Relaxed point defects in AlGaTe2 (P63mc)

Each is one defect in a periodic cell, named by the atoms that it adds and removes. Nearby atoms may have rearranged, and its site needn't be the most stable one. Unless it was free, the lattice is the bulk crystal's, which may come from another functional.

One interstitial Ga atom (Al14Ga15Te28, charge -2, atomic moments summing to 0.4 μB), relaxed in r2SCAN+rVV10:
57
Lattice="8.1554 7.0627 0 -2.0388 10.5941 0 0 0 17.0555" pbc="T T T"
Te 1.883 6.068 1.622
Te -0.182 9.692 1.683
Te 5.972 13.165 1.657
Te -0.219 2.543 1.777
Te 5.966 6.104 1.775
Te 3.856 9.608 1.755
Te 1.736 13.23 1.931
Al -0.122 7.357 2.949
Al 3.907 14.288 2.901
Al 3.844 7.228 2.972
Al 7.996 7.266 3.04
Al 1.837 10.836 2.988
Al 5.913 10.855 2.958
Al 1.286 4.088 3.325
Ga -0.024 5.882 4.907
Ga 5.755 10.715 5.409
Ga 4.161 14.293 5.35
Ga 3.872 7.115 5.454
Ga 8.03 7.207 5.521
Ga 1.845 10.625 5.462
Ga 2.05 3.555 5.595
Te -0.295 2.548 6.681
Te 5.976 6 6.701
Te 2.203 12.996 6.696
Te 6.093 13.047 6.651
Te 1.925 5.938 6.805
Te 3.846 9.445 6.758
Te -0.159 9.557 6.827
Ga -0.133 12.046 8.207
Te 2.17 8.078 10.231
Te 4.264 11.673 10.176
Te 4.228 4.574 10.34
Te 6.323 8.093 10.254
Te 6.264 15.151 10.35
Te 0.155 4.497 10.354
Te 0.4 11.467 10.954
Al 4.24 7.013 11.537
Al 2.218 3.419 11.639
Al 0.19 6.892 11.555
Al -1.913 10.435 11.618
Al 6.159 10.421 11.556
Al 4.218 13.945 11.568
Al 3.097 9.967 11.891
Ga 0.149 6.962 14.037
Ga 4.194 6.998 14.018
Ga 6.182 10.524 14.033
Ga 2.175 3.502 14.095
Ga -1.971 10.511 14.072
Ga 2.228 10.485 14.132
Ga 4.194 14.002 14.056
Te 0.09 4.628 15.33
Te 4.226 4.641 15.346
Te 6.192 8.182 15.327
Te 0.112 11.688 15.277
Te 6.236 15.207 15.292
Te 2.15 8.101 15.371
Te 4.222 11.713 15.426

One interstitial Al atom (Al15Ga14Te28, charge +1), relaxed in r2SCAN+rVV10:
57
Lattice="8.1554 7.0627 0 -2.0388 10.5941 0 0 0 17.0555" pbc="T T T"
Te -0.053 2.392 1.713
Te 2.043 5.888 1.721
Te 6.099 5.928 1.734
Te -0.024 9.39 1.674
Te 2.057 12.976 1.69
Te 6.101 12.983 1.699
Te 4.03 9.428 1.75
Al 0.022 0.032 2.946
Al 2.027 3.511 2.94
Al 6.054 10.639 2.946
Al -0.012 7.054 2.957
Al 4.05 7.077 2.995
Al 1.94 10.637 2.952
Al 4.07 14.164 2.962
Al -0.035 11.781 4.714
Ga -0.062 7.081 5.442
Ga 6.11 10.667 5.415
Ga 4.065 14.113 5.445
Ga 2.039 3.793 5.456
Ga 7.906 6.933 5.463
Ga 4.054 7.074 5.484
Ga 2.211 10.466 5.466
Te 0.011 2.356 6.659
Te -0.034 9.461 6.708
Te 2.011 12.914 6.695
Te 1.998 6.008 6.84
Te 4.208 9.405 6.808
Te 6.102 12.972 6.771
Te 5.995 5.819 6.857
Te 0.016 4.682 10.279
Te 4.092 4.679 10.29
Te 2.057 8.234 10.291
Te 6.142 8.224 10.291
Te 0.019 11.757 10.281
Te 4.095 11.758 10.28
Te 6.143 15.285 10.286
Al 2.06 3.508 11.546
Al 0.031 7.036 11.538
Al 4.106 7.041 11.535
Al -2.004 10.576 11.542
Al 2.066 10.588 11.544
Al 6.14 10.58 11.541
Al 4.111 14.107 11.541
Ga 2.07 3.514 14.023
Ga 0.028 7.049 14.016
Ga 4.111 7.047 14.015
Ga -2.008 10.582 14.018
Ga 2.065 10.58 14.02
Ga 6.149 10.579 14.019
Ga 4.106 14.114 14.018
Te 0.021 4.698 15.285
Te 4.094 4.698 15.288
Te 2.058 8.224 15.281
Te 6.136 8.227 15.285
Te 0.016 11.757 15.293
Te 4.095 11.759 15.28
Te 6.133 15.294 15.284

One interstitial Al atom (Al15Ga14Te28, charge -1), relaxed in r2SCAN+rVV10:
57
Lattice="8.1554 7.0627 0 -2.0388 10.5941 0 0 0 17.0555" pbc="T T T"
Te 0.036 2.417 1.629
Te 0.072 9.331 1.632
Te 6.09 5.859 1.687
Te 2.135 5.88 1.828
Te 2.098 12.945 1.75
Te 6.171 12.9 1.787
Te 3.976 9.458 1.899
Al -1.975 10.596 2.789
Al 2.073 3.445 3.017
Al 0.058 7.03 2.993
Al 6.12 10.464 3.015
Al 4.134 14.125 2.989
Al 4.194 7.128 3.122
Al 1.745 10.736 3.173
Ga 6.703 7.752 4.755
Al -0.549 11.32 4.851
Ga 2.121 3.617 5.479
Ga -0.001 7.13 5.483
Ga 6.148 10.674 5.468
Ga 4.122 14.169 5.469
Ga 3.986 6.966 5.604
Ga 2.2 10.532 5.601
Te 0.066 2.281 6.655
Te 6.153 5.901 6.737
Te 4.249 9.384 6.832
Te 0.019 9.482 6.756
Te 2.116 12.985 6.761
Te 6.15 13.002 6.787
Te 1.926 5.915 6.9
Te 0.029 4.677 10.262
Te 4.121 4.693 10.253
Te 2.08 8.241 10.256
Te 6.164 8.224 10.269
Te 0.043 11.764 10.269
Te 4.12 11.758 10.257
Te 6.157 15.294 10.265
Al 2.091 3.523 11.522
Al 0.053 7.045 11.506
Al 4.124 7.047 11.509
Al -1.986 10.582 11.529
Al 2.092 10.587 11.525
Al 6.157 10.577 11.531
Al 4.127 14.109 11.519
Ga 2.09 3.521 14
Ga 0.054 7.059 13.987
Ga 4.13 7.052 13.988
Ga -1.993 10.584 14.005
Ga 2.095 10.577 14.004
Ga 6.171 10.584 14.009
Ga 4.124 14.114 13.999
Te 0.046 4.713 15.266
Te 4.112 4.704 15.269
Te 2.085 8.221 15.269
Te 6.151 8.227 15.277
Te 0.04 11.759 15.27
Te 4.119 11.762 15.277
Te 6.154 15.292 15.27

One interstitial Al atom (Al15Ga14Te28, charge -3), loosely relaxed in r2SCAN+rVV10:
57
Lattice="8.1554 7.0627 0 -2.0388 10.5941 0 0 0 17.0555" pbc="T T T"
Te -0.011 9.262 1.629
Te -0.066 2.382 1.664
Te 2.087 12.934 1.711
Te 6.069 5.885 1.893
Te 3.956 9.405 1.925
Te 6.137 12.857 1.925
Te 2.085 5.774 1.976
Al -1.921 10.623 2.96
Al 0.049 7.02 3.097
Al 6.071 10.397 3.141
Al 1.738 10.66 3.125
Al 4.064 14.089 3.057
Al 2.039 3.234 3.154
Al 4.058 7.112 3.267
Ga 6.746 7.739 4.907
Al -0.256 11.49 4.908
Ga 2.194 9.722 5.448
Ga 4.003 14.061 5.532
Ga 2.232 3.81 5.599
Ga -0.057 7.159 5.585
Ga 6.144 10.652 5.596
Ga 3.955 7.041 5.76
Te 0.138 2.355 6.709
Te 2.033 12.696 6.654
Te 6.11 5.799 6.809
Te -0.13 9.512 6.802
Te 6.085 12.986 6.861
Te 1.871 6.084 7.117
Te 4.347 9.367 7.083
Te 0.045 4.696 10.313
Te 4.125 4.71 10.282
Te 6.193 8.248 10.29
Te 2.094 8.278 10.3
Te 0.069 11.781 10.328
Te 4.128 11.801 10.29
Te 6.176 15.33 10.298
Al 4.147 7.077 11.537
Al 2.103 3.546 11.578
Al 0.062 7.076 11.55
Al -1.972 10.617 11.59
Al 2.123 10.612 11.595
Al 6.164 10.601 11.57
Al 4.146 14.148 11.554
Ga 0.07 7.127 14.032
Ga 4.159 7.13 14.011
Ga 6.192 10.642 14.046
Ga 4.139 14.175 14.029
Ga 2.102 3.59 14.056
Ga -1.976 10.634 14.065
Ga 2.11 10.656 14.072
Te 0.056 4.774 15.321
Te 4.139 4.766 15.307
Te 2.114 8.27 15.31
Te 6.168 8.285 15.332
Te 0.043 11.819 15.339
Te 4.149 11.819 15.329
Te 6.15 15.33 15.325

One interstitial Te atom (Al14Ga14Te29, charge +2), relaxed in r2SCAN+rVV10:
57
Lattice="8.1554 7.0627 0 -2.0388 10.5941 0 0 0 17.0555" pbc="T T T"
Te 2.04 5.847 1.847
Te 4.065 9.373 1.843
Te 2.026 12.882 1.83
Te 6.116 12.91 1.842
Te 6.096 5.838 1.895
Te -0.018 9.362 1.876
Te -0.029 2.293 2.547
Al -0.008 7.002 3.142
Al 4.057 7.036 3.143
Al 2.013 10.539 3.132
Al 4.053 14.061 3.119
Al 2.225 3.599 3.217
Al 5.885 10.682 3.239
Al 6.099 17.367 3.306
Ga -0.018 7.018 5.626
Ga 4.066 7.028 5.621
Ga 2.018 10.526 5.615
Ga 4.046 14.071 5.609
Ga 2.063 3.484 5.684
Ga 6.052 10.576 5.695
Ga 6.106 17.505 5.751
Te -0.011 2.291 6.843
Te 6.058 5.804 6.923
Te 2.037 5.851 6.879
Te 0.044 9.337 6.949
Te 4.051 9.359 6.913
Te 2.052 12.864 6.89
Te 6.103 12.933 6.897
Te 6.12 15.276 10.148
Te 0.031 4.734 10.15
Te 4.101 4.711 10.184
Te 2.043 8.249 10.23
Te 6.102 8.274 10.243
Te 0.039 11.812 10.224
Te 4.092 11.802 10.2
Al -2.008 10.569 11.323
Al 2.056 3.59 11.439
Al 4.083 7.043 11.424
Al -0.003 7.065 11.44
Al 2.077 10.608 11.423
Al 6.159 10.667 11.406
Al 4.097 14.149 11.459
Ga -1.974 10.446 13.776
Ga 2.038 3.673 13.913
Ga 3.885 6.885 13.903
Ga -0.022 7.08 13.921
Ga 2.264 10.474 13.902
Ga 6.18 10.804 13.867
Ga 4.083 14.147 13.943
Te 6.045 8.272 14.823
Te 0.093 11.774 14.976
Te 2.018 8.213 15.248
Te 4.119 11.789 15.242
Te 6.106 15.318 15.247
Te 4.085 4.675 15.301
Te 0.019 4.775 15.261
Te -0.101 1.451 16.85

One interstitial Te atom (Al14Ga14Te29, charge +4), relaxed in r2SCAN+rVV10:
57
Lattice="8.1554 7.0627 0 -2.0388 10.5941 0 0 0 17.0555" pbc="T T T"
Te 2.047 5.854 1.828
Te 4.063 9.398 1.815
Te 2.059 12.941 1.795
Te 6.128 12.92 1.819
Te 0.026 2.289 2.062
Te 6.162 5.9 2.064
Te -0.023 9.4 2.073
Al -0.002 6.932 3.147
Al 3.986 7.106 3.145
Al 2.101 10.646 3.129
Al 6.033 10.597 3.122
Al 4.09 14.021 3.128
Al 2.146 3.547 3.154
Al -2.032 10.574 3.443
Ga 2.037 3.5 5.641
Ga 4.093 7.046 5.635
Ga -0.004 7.084 5.631
Ga 2.001 10.584 5.617
Ga 6.138 10.574 5.608
Ga 4.063 14.135 5.619
Ga 6.113 17.642 5.872
Te 2.039 5.877 6.836
Te 4.077 9.425 6.821
Te 6.123 12.936 6.823
Te 0.004 2.401 6.942
Te 6.072 5.84 6.95
Te 2.059 12.923 6.861
Te 0.06 9.377 6.956
Te 6.024 8.304 10.126
Te 4.057 4.723 10.228
Te 0.068 11.838 10.154
Te 6.11 15.237 10.163
Te -0.005 4.724 10.265
Te 2.038 8.239 10.254
Te 4.082 11.789 10.251
Al 8.144 7.094 11.116
Al 2.041 10.604 11.444
Al 4.063 14.153 11.447
Al 2.044 3.546 11.478
Al -0.005 7.08 11.471
Al 4.095 7.062 11.457
Al 6.12 10.597 11.458
Ga 8.117 7.134 13.548
Ga 2.175 10.517 13.94
Ga 6.122 10.776 13.947
Ga 3.89 14.095 13.945
Ga 1.995 3.697 13.979
Ga 4.019 6.983 13.952
Ga 0.144 7.054 13.969
Te 6.083 15.396 14.945
Te 6.137 8.266 15.033
Te -0.053 11.75 14.982
Te -0.029 4.766 15.332
Te 2.081 8.256 15.311
Te 4.061 11.811 15.301
Te 4.031 4.724 15.352
Te -2 10.547 16.954

One interstitial Te atom (Al14Ga14Te29, charge -2), relaxed in r2SCAN+rVV10:
57
Lattice="8.1554 7.0627 0 -2.0388 10.5941 0 0 0 17.0555" pbc="T T T"
Te 1.999 13.277 1.252
Te -0.179 9.208 1.547
Te 4.213 9.155 1.5
Te 0.041 2.336 1.938
Te 6.166 5.794 1.94
Te 1.968 5.854 1.92
Te 5.975 12.812 1.943
Al 2.035 9.473 2.927
Al 2.255 3.397 3.034
Al -0.116 7.031 3.09
Al 4.065 7.009 3.091
Al 5.972 10.426 3.054
Al -1.952 10.524 3.053
Al 3.798 13.927 3.071
Te 2.102 11.598 4.267
Ga 2.053 9.267 5.442
Ga 2.211 3.531 5.541
Ga 5.977 10.424 5.527
Ga -1.893 10.563 5.521
Ga -0.165 7.023 5.568
Ga 4.158 6.974 5.593
Ga 3.905 14.107 5.584
Te 0.053 2.368 6.676
Te 5.975 12.791 6.734
Te 1.978 5.912 6.753
Te 6.276 5.87 6.805
Te 4.158 9.217 7.04
Te -0.094 9.277 6.997
Te 2.014 13.263 7.23
Te 0.004 4.884 10.279
Te 4.077 4.941 10.278
Te 2.025 8.425 10.311
Te 6.15 8.427 10.294
Te 4.081 11.944 10.281
Te 0.007 11.961 10.292
Te 6.097 15.455 10.334
Al 0.028 0.177 11.541
Al 2.066 3.735 11.541
Al 4.101 7.274 11.549
Al 2.052 10.783 11.547
Al 6.13 10.781 11.543
Al 4.037 14.299 11.549
Al 0.008 7.225 11.553
Ga 0.029 0.177 14
Ga 2.063 3.733 14.025
Ga -0.001 7.228 14.02
Ga 4.104 7.273 14.002
Ga 2.053 10.785 14.024
Ga 6.137 10.785 14.016
Ga 4.033 14.297 14.021
Te 0.003 4.889 15.311
Te 4.068 4.951 15.299
Te 2.026 8.42 15.268
Te 6.155 8.424 15.27
Te 4.088 11.94 15.305
Te -0.008 11.955 15.288
Te 6.08 15.469 15.253

One interstitial Te atom (Al14Ga14Te29, charge +3, atomic moments summing to 0.6 μB), relaxed in r2SCAN+rVV10:
57
Lattice="8.1554 7.0627 0 -2.0388 10.5941 0 0 0 17.0555" pbc="T T T"
Te 4.074 9.418 1.842
Te 6.116 12.943 1.813
Te 2.045 12.963 1.816
Te 2.044 5.878 1.854
Te 0.014 2.368 2.122
Te 6.123 5.925 2.081
Te -0.019 9.438 2.072
Al -0.021 6.961 3.145
Al 2.109 10.665 3.148
Al 4.084 14.045 3.139
Al 2.144 3.574 3.194
Al 3.978 7.125 3.18
Al 6.023 10.644 3.166
Al 8.143 7.082 3.415
Ga -0.018 7.069 5.628
Ga 2.019 10.59 5.63
Ga 6.113 10.605 5.64
Ga 4.07 14.118 5.624
Ga 2.056 3.506 5.67
Ga 4.078 7.063 5.661
Ga 6.108 17.643 5.841
Te -0.001 2.393 6.933
Te 6.074 5.842 6.94
Te 2.032 5.886 6.861
Te 0.052 9.379 6.936
Te 4.075 9.428 6.867
Te 2.07 12.921 6.893
Te 6.12 12.955 6.874
Te 6.03 8.293 10.142
Te -0.009 4.7 10.218
Te 4.051 4.727 10.196
Te 2.036 8.239 10.208
Te 0.064 11.834 10.158
Te 4.091 11.772 10.233
Te 6.11 15.239 10.179
Al 8.148 7.092 11.149
Al 0.019 7.05 11.44
Al 4.073 7.059 11.448
Al 2.05 10.588 11.423
Al 4.043 14.139 11.423
Al 2.04 3.557 11.464
Al 6.132 10.595 11.462
Ga 8.137 7.093 13.578
Ga 0.158 7.01 13.92
Ga 3.997 6.976 13.941
Ga 2.179 10.504 13.905
Ga 3.9 14.074 13.904
Ga 2.015 3.679 13.96
Ga 6.147 10.737 13.95
Te 6.099 15.317 14.882
Te 6.135 8.225 15.038
Te -0.013 11.727 14.962
Te -0.008 4.744 15.324
Te 4.052 4.707 15.328
Te 2.058 8.247 15.291
Te 4.069 11.786 15.265
Te -2.005 10.562 16.965

One interstitial Te atom (Al14Ga14Te29, charge -1, atomic moments summing to 0.6 μB), relaxed in r2SCAN+rVV10:
57
Lattice="8.1554 7.0627 0 -2.0388 10.5941 0 0 0 17.0555" pbc="T T T"
Te 2.013 13.214 1.322
Te 4.197 9.179 1.545
Te -0.159 9.22 1.59
Te 0.048 2.342 1.915
Te 6.169 5.808 1.895
Te 1.986 5.871 1.9
Te 5.989 12.826 1.903
Al 2.22 3.432 3.048
Al 2.036 9.514 2.958
Al 6.002 10.455 3.046
Al -0.116 7.006 3.084
Al 4.09 6.994 3.087
Al -1.975 10.543 3.053
Al 3.861 13.98 3.069
Te 2.064 11.731 4.227
Ga 2.043 9.185 5.409
Ga 5.989 10.472 5.512
Ga -1.936 10.592 5.519
Ga 2.154 3.582 5.551
Ga -0.18 7.007 5.568
Ga 4.18 6.969 5.593
Ga 3.944 14.155 5.584
Te 0.031 2.385 6.698
Te 1.993 5.944 6.785
Te 5.977 12.812 6.765
Te 6.264 5.889 6.853
Te -0.093 9.304 6.947
Te 4.143 9.259 6.987
Te 2.013 13.173 7.125
Te 0.006 4.871 10.273
Te 4.074 4.9 10.272
Te 2.03 8.412 10.316
Te 6.134 8.41 10.301
Te -0.001 11.946 10.294
Te 4.083 11.934 10.298
Te 6.109 15.445 10.327
Al 0.021 0.161 11.542
Al 2.056 3.715 11.545
Al 4.093 7.235 11.545
Al 6.138 10.767 11.546
Al 4.052 14.292 11.55
Al 0.01 7.208 11.556
Al 2.047 10.771 11.55
Ga 0.025 0.163 14.008
Ga 2.057 3.717 14.032
Ga 0.001 7.216 14.027
Ga 4.096 7.24 14.015
Ga 2.05 10.773 14.024
Ga 6.146 10.771 14.02
Ga 4.048 14.298 14.027
Te 0.004 4.877 15.321
Te 4.066 4.917 15.312
Te 2.029 8.412 15.275
Te 6.142 8.407 15.272
Te -0.007 11.941 15.289
Te 4.091 11.934 15.287
Te 6.092 15.462 15.271

Ga in place of one Te atom (Al14Ga15Te27, charge +1), relaxed in r2SCAN+rVV10:
56
Lattice="8.1554 7.0627 0 -2.0388 10.5941 0 0 0 17.0555" pbc="T T T"
Te 3.994 9.396 1.7
Te 6.071 13.013 1.712
Te -0.102 2.403 1.822
Te 2.01 5.875 1.809
Te 6.075 5.922 1.781
Te -0.018 9.441 1.809
Te 2.02 12.967 1.829
Al 1.97 3.518 3.019
Al -0.053 7.062 3.024
Al 4.032 7.09 3.043
Al 8.112 7.092 3
Al 2.034 10.594 3.043
Al 5.917 10.687 2.99
Al 4.071 14.177 3.04
Ga 2.216 3.428 5.521
Ga 0.017 6.966 5.506
Ga 4.098 7.037 5.53
Ga -1.878 10.442 5.499
Ga 2.099 10.567 5.522
Ga 5.958 10.629 5.455
Ga 4.198 14.202 5.528
Ga -0.128 2.382 5.923
Te 2.033 5.751 6.8
Te 6.201 5.996 6.842
Te 0.07 9.363 6.813
Te 4.069 9.373 6.844
Te 6.143 12.923 6.827
Te 2.153 12.951 6.81
Te -0.002 4.693 10.303
Te 4.086 4.71 10.321
Te 2.042 8.241 10.326
Te 6.131 8.255 10.316
Te -0.004 11.779 10.295
Te 4.081 11.769 10.325
Te 6.12 15.302 10.324
Al 2.049 3.531 11.569
Al 0.009 7.049 11.566
Al 4.098 7.065 11.57
Al -2.022 10.599 11.573
Al 2.04 10.601 11.571
Al 6.127 10.598 11.586
Al 4.09 14.123 11.58
Ga 2.051 3.533 14.049
Ga 0.006 7.053 14.044
Ga 4.098 7.069 14.05
Ga 0.014 0.011 14.05
Ga 2.039 10.599 14.052
Ga 6.129 10.595 14.064
Ga 4.088 14.137 14.056
Te 0.003 4.71 15.325
Te 4.073 4.718 15.32
Te 2.033 8.236 15.304
Te 6.12 8.244 15.328
Te -0.004 11.782 15.33
Te 4.07 11.779 15.314
Te 6.12 15.316 15.313

Ga in place of one Te atom (Al14Ga15Te27, charge +3), loosely relaxed in r2SCAN+rVV10:
56
Lattice="8.1554 7.0627 0 -2.0388 10.5941 0 0 0 17.0555" pbc="T T T"
Ga -0.289 2.415 0.227
Te 2.026 5.805 1.718
Te 6.229 5.92 1.725
Te 4.172 9.34 1.717
Te 6.231 12.827 1.726
Te 2.029 12.98 1.737
Te -0.006 9.488 1.757
Al 6.376 10.359 2.892
Al 4.181 14.085 2.94
Al 4.113 6.996 2.964
Al 0.016 7.067 2.977
Al 2.115 10.589 2.973
Al 0.015 0.068 3.078
Al 2.196 3.595 3.163
Ga 4.112 7.025 5.442
Ga 0.048 7.067 5.448
Ga 6.267 10.507 5.45
Ga 2.119 10.579 5.444
Ga 4.136 14.101 5.413
Ga 0.067 0.066 5.606
Ga 2.033 3.478 5.651
Te 6.175 12.891 6.644
Te 6.183 5.847 6.693
Te 2.085 5.895 6.743
Te 0.097 9.4 6.724
Te 4.183 9.392 6.668
Te 2.144 12.923 6.73
Te 0.044 2.346 6.911
Te -0.059 4.708 10.385
Te 4.027 4.726 10.402
Te 6.063 8.223 10.375
Te -0.042 11.757 10.376
Te 3.974 11.762 10.364
Te 6.071 15.268 10.376
Te 1.976 8.248 10.475
Al 1.996 3.516 11.606
Al 8.12 7.036 11.594
Al 6.039 10.594 11.566
Al 4.031 14.11 11.626
Al -0.06 7.028 11.661
Al 4.055 7.071 11.657
Al 1.97 10.616 11.684
Ga 6 10.644 14.042
Ga 2.014 3.52 14.089
Ga 4.018 14.137 14.11
Ga 6.083 17.615 14.078
Ga 3.928 7.009 14.16
Ga -0.08 7.177 14.163
Ga 2.042 10.582 14.198
Te -0.078 4.673 15.342
Te 6.076 8.278 15.326
Te 4.003 4.685 15.434
Te -0.143 11.812 15.45
Te 4.03 11.802 15.441
Te 6.016 15.323 15.443
Te 1.961 8.247 15.483

Ga in place of one Te atom (Al14Ga15Te27, charge -1), relaxed in r2SCAN+rVV10:
56
Lattice="8.1554 7.0627 0 -2.0388 10.5941 0 0 0 17.0555" pbc="T T T"
Te 2.045 5.873 1.79
Te 6.111 5.894 1.803
Te -0.005 9.42 1.81
Te 4.076 9.427 1.789
Te 2.031 12.941 1.776
Te 6.117 12.953 1.792
Te 0.004 2.355 1.945
Al 0 7.054 3.044
Al 4.062 7.077 3.048
Al 4.055 14.123 3.042
Al 2.032 10.598 3.052
Al 6.057 10.631 3.149
Al 2.093 3.556 3.161
Al 6.1 17.6 3.172
Ga 0.009 7.033 5.522
Ga 4.074 7.106 5.53
Ga 2.005 10.584 5.535
Ga 4.053 14.119 5.521
Ga 6.139 10.593 5.637
Ga 2.029 3.502 5.656
Ga 8.122 7.073 5.67
Ga -0.003 2.346 6.231
Te 2.076 5.895 6.784
Te 6.063 5.856 6.802
Te 0.004 9.365 6.787
Te 4.055 9.447 6.805
Te 2.081 12.909 6.817
Te 6.117 12.987 6.789
Te -0.004 4.689 10.256
Te 4.076 4.702 10.289
Te 2.042 8.242 10.289
Te 6.129 8.244 10.259
Te -0.01 11.775 10.263
Te 4.082 11.768 10.289
Te 6.119 15.3 10.288
Al 2.041 3.527 11.538
Al 0.011 7.046 11.528
Al 4.096 7.062 11.529
Al -2.029 10.595 11.537
Al 2.042 10.598 11.534
Al 6.129 10.587 11.539
Al 4.088 14.121 11.541
Ga 2.046 3.523 14.017
Ga 0.008 7.05 14.009
Ga 4.104 7.067 14.009
Ga -2.027 10.599 14.016
Ga 2.041 10.597 14.013
Ga 6.134 10.587 14.017
Ga 4.09 14.125 14.016
Te 0.001 4.705 15.296
Te 4.074 4.712 15.28
Te 2.039 8.235 15.273
Te 6.123 8.241 15.3
Te -0.004 11.771 15.3
Te 4.078 11.769 15.28
Te 6.118 15.307 15.284

Ga in place of one Te atom (Al14Ga15Te27, charge -3), loosely relaxed in r2SCAN+rVV10:
56
Lattice="8.1554 7.0627 0 -2.0388 10.5941 0 0 0 17.0555" pbc="T T T"
Te 1.997 12.977 1.831
Te -0.004 2.376 1.89
Te 2.036 5.866 1.887
Te 6.147 5.936 1.889
Te -0.04 9.466 1.909
Te 4.106 9.453 1.861
Te 6.123 12.929 1.892
Al -0.005 7.087 3.114
Al 4.06 7.091 3.107
Al 2.042 10.624 3.101
Al 4.047 14.139 3.074
Al 2.004 3.515 3.303
Al 8.131 7.143 3.335
Al 6.133 10.581 3.308
Ga 4.039 14.136 5.537
Ga 0 7.07 5.58
Ga 4.054 7.106 5.582
Ga 2.033 10.6 5.579
Ga 1.71 3.309 5.82
Ga 6.451 10.402 5.823
Ga -0.037 0.417 5.854
Te 2.052 5.882 6.776
Te 6.082 5.872 6.788
Te -0.001 9.412 6.782
Te 4.083 9.453 6.813
Te 2.065 12.94 6.807
Te 6.097 12.981 6.761
Ga 0.004 2.383 7.397
Te -0.003 4.664 10.042
Te 6.118 8.221 10.118
Te -0.001 11.758 10.109
Te 4.086 4.708 10.223
Te 2.016 8.209 10.217
Te 4.082 11.743 10.21
Te 6.122 15.276 10.206
Al 2.015 3.511 11.375
Al -2.027 10.593 11.392
Al 6.167 10.571 11.382
Al 4.091 14.1 11.441
Al 0.002 6.969 11.453
Al 4.09 7.09 11.459
Al 2.023 10.57 11.454
Ga 2.024 3.508 13.868
Ga 0.023 7.064 13.937
Ga 4.073 7.055 13.936
Ga 2.077 10.546 13.934
Ga -2.02 10.589 13.882
Ga 6.175 10.575 13.876
Ga 4.097 14.107 13.915
Te 0.014 4.687 15.21
Te 4.06 4.67 15.172
Te 6.133 8.231 15.191
Te 4.121 11.749 15.182
Te 0.008 11.758 15.183
Te 6.101 15.314 15.204
Te 2.045 8.222 15.28

Ga in place of one Te atom (Al14Ga15Te27, charge +2, atomic moments summing to 0.6 μB), loosely relaxed in r2SCAN+rVV10:
56
Lattice="8.1554 7.0627 0 -2.0388 10.5941 0 0 0 17.0555" pbc="T T T"
Ga -0.246 2.432 0.193
Te 1.983 5.713 1.774
Te 6.32 5.982 1.792
Te 4.256 9.307 1.76
Te 0.004 9.545 1.776
Te 6.219 12.774 1.757
Te 1.979 13.007 1.798
Al 4.106 6.924 2.944
Al 0 7.086 2.944
Al 2.174 10.588 2.932
Al 4.184 14.104 2.939
Al 6.554 10.266 2.961
Al 0.097 0.378 3.076
Al 1.836 3.339 3.12
Ga 4.113 6.977 5.422
Ga 0.033 7.066 5.421
Ga 2.122 10.557 5.408
Ga 4.15 14.101 5.415
Ga 6.281 10.481 5.49
Ga 0.069 0.065 5.572
Ga 2 3.447 5.625
Te 4.165 9.354 6.646
Te 6.19 5.841 6.695
Te 2.067 5.87 6.708
Te 0.094 9.397 6.705
Te 2.136 12.91 6.679
Te 6.18 12.885 6.654
Te 0.047 2.309 6.981
Te -0.06 4.728 10.399
Te 4.03 4.726 10.374
Te 6.044 8.237 10.411
Te 1.977 8.266 10.423
Te -0.043 11.768 10.397
Te 3.985 11.777 10.382
Te 6.058 15.286 10.376
Al 2.003 3.541 11.612
Al 8.112 7.047 11.61
Al -0.052 7.067 11.648
Al 4.018 7.062 11.648
Al 6.045 10.613 11.603
Al 4.023 14.127 11.641
Al 1.978 10.61 11.684
Ga 2.03 3.553 14.09
Ga 3.914 7.022 14.136
Ga 8.111 7.027 14.086
Ga -0.07 7.186 14.139
Ga 6.006 10.649 14.075
Ga 4.016 14.148 14.126
Ga 2.038 10.586 14.19
Te -0.062 4.721 15.317
Te 6.045 8.259 15.299
Te 4.012 4.716 15.439
Te -0.117 11.814 15.409
Te 4.02 11.812 15.446
Te 6.027 15.321 15.437
Te 1.962 8.252 15.483

Ga in place of one Te atom (Al14Ga15Te27, charge -2, atomic moments summing to 0.4 μB), loosely relaxed in r2SCAN+rVV10:
56
Lattice="8.1554 7.0627 0 -2.0388 10.5941 0 0 0 17.0555" pbc="T T T"
Te 2.034 5.868 1.861
Te 6.116 5.908 1.855
Te -0.021 9.436 1.876
Te 4.093 9.432 1.871
Te 6.118 12.943 1.861
Te 2.009 12.95 1.855
Te -0.011 2.36 1.96
Al -0.008 7.071 3.111
Al 4.054 7.072 3.112
Al 2.027 10.598 3.116
Al 4.052 14.133 3.085
Al 2.037 3.539 3.274
Al 8.127 7.054 3.271
Al 6.091 10.618 3.274
Ga 4.052 14.131 5.55
Ga -0.002 7.055 5.58
Ga 4.058 7.091 5.588
Ga 2.001 10.587 5.59
Ga 1.891 3.435 5.77
Ga 8.112 7.227 5.761
Ga 6.257 10.519 5.764
Ga -0.005 2.344 6.787
Te 2.056 5.906 6.82
Te 6.071 5.855 6.817
Te -0.004 9.383 6.82
Te 4.051 9.436 6.826
Te 2.082 12.929 6.82
Te 6.106 12.998 6.81
Te 0.005 4.701 10.163
Te 4.087 4.705 10.226
Te 2.044 8.229 10.217
Te 6.12 8.237 10.167
Te 0.003 11.768 10.165
Te 4.077 11.77 10.219
Te 6.126 15.293 10.223
Al 2.043 3.517 11.432
Al -2.024 10.6 11.433
Al 6.143 10.582 11.429
Al 0.02 7.037 11.463
Al 4.101 7.067 11.464
Al 2.042 10.586 11.453
Al 4.095 14.12 11.469
Ga 2.051 3.507 13.917
Ga 0.015 7.045 13.946
Ga 4.115 7.062 13.945
Ga -2.018 10.596 13.917
Ga 2.055 10.589 13.933
Ga 6.153 10.578 13.915
Ga 4.099 14.117 13.943
Te 0.011 4.689 15.225
Te 4.074 4.695 15.207
Te 2.046 8.233 15.22
Te 6.137 8.241 15.231
Te -0.001 11.762 15.223
Te 4.094 11.757 15.205
Te 6.122 15.306 15.217
